Relaxed structures: amorphous Al55B45 oxide

A learned potential made each cell by melting and quenching, and DFT then relaxed it at 0 K.

A cell of the glass, with its volume free (Al22B18O60), relaxed in r2SCAN+rVV10:
100
Lattice="10.1328 0 0 0 10.1328 0 0 0 10.1328" pbc="T T T"
O 1.5 6.881 0.031
O 6.736 7.898 0.004
Al 3.332 3.328 0.077
B 5.342 7.713 0.245
O 9.347 8.778 0.25
B 1.757 5.611 0.399
O 7.34 0.393 1.096
Al 0.629 8.016 1.058
Al 7.801 8.85 1.105
Al 3.545 9.551 1.154
O 4.654 8.208 1.269
O 1.762 9.327 1.331
O 8.624 4.664 1.368
O 1.156 4.876 1.366
O 5.93 1.928 1.832
O 3.326 3.34 1.844
O 3.333 0.738 2.305
B 7.134 1.234 2.291
O 0.691 2.136 2.3
O 0.099 7.203 2.447
Al 1.447 0.506 2.529
O 8.223 2.279 2.456
Al 9.834 5.529 2.518
Al 4.373 2.114 2.553
Al 1.717 3.611 2.613
O 7.725 8.28 2.742
O 9.61 0.236 2.823
Al 7.569 4.064 2.765
O 5.879 4.472 2.811
B 9.524 1.712 2.968
O 3.265 5.979 3.349
O 7.019 0.513 3.6
O 8.321 5.519 3.571
O 0.606 4.506 3.697
Al 4.836 5.392 3.794
Al 7.542 7.001 3.93
Al 8.539 9.479 4.001
O 3.276 8.206 4.055
O 1.758 0.242 4.221
B 2.745 6.935 4.173
O 4.754 2.162 4.303
O 2.465 3.023 4.329
O 9.624 2.028 4.378
O 5.857 6.664 4.614
Al 5.821 0.778 4.928
B 3.764 2.968 4.939
O 7.647 3.284 4.91
B 3.384 9.184 5.008
B 8.976 2.912 5.178
O 4.3 4.375 5.215
O 1.825 6.699 5.157
O 8.146 8.071 5.186
B 1.184 9.734 5.22
O 4.477 9.872 5.222
Al 1.08 3.832 5.253
O 10.013 9.445 5.412
B 7.025 3.943 6.012
B 6.253 6.421 5.978
O 2.279 9.23 6.047
O 9.724 3.524 6.123
O 7.066 5.316 6.08
O 6.932 0.557 6.198
O 3.581 2.751 6.415
B 3.627 4.309 6.543
O 2.171 4.709 6.461
B 1.691 6.153 6.454
Al 9.178 8.297 6.672
O 0.288 6.287 6.832
O 6.459 3.211 6.952
O 5.972 7.218 7
B 3.046 1.756 7.256
B 7.155 0.272 7.495
O 1.707 1.707 7.464
O 2.57 6.864 7.464
O 4.34 4.773 7.643
Al 2.093 8.544 7.686
O 8.273 9.545 7.713
O 3.979 0.982 7.818
B 9.53 5.974 7.874
O 8.52 6.967 7.864
O 0.418 8.737 7.906
Al 6.801 6.879 8.54
O 6.502 0.641 8.585
Al 6.064 3.731 8.566
Al 3.612 6.04 8.611
B 1.221 1.758 8.81
O 9.59 4.977 8.766
B 3.9 0.171 8.916
O 3.07 9.221 8.939
Al 9.55 9.763 8.923
O 0.05 1.196 9.129
O 6.875 5.228 9.099
O 4.867 6.964 9.336
O 4.896 2.943 9.608
O 7.377 2.87 9.606
O 2.058 2.313 9.706
Al 8.312 4.335 9.815
O 2.83 5.01 9.826
O 4.524 0.42 10.104
Al 6.219 1.519 10.095
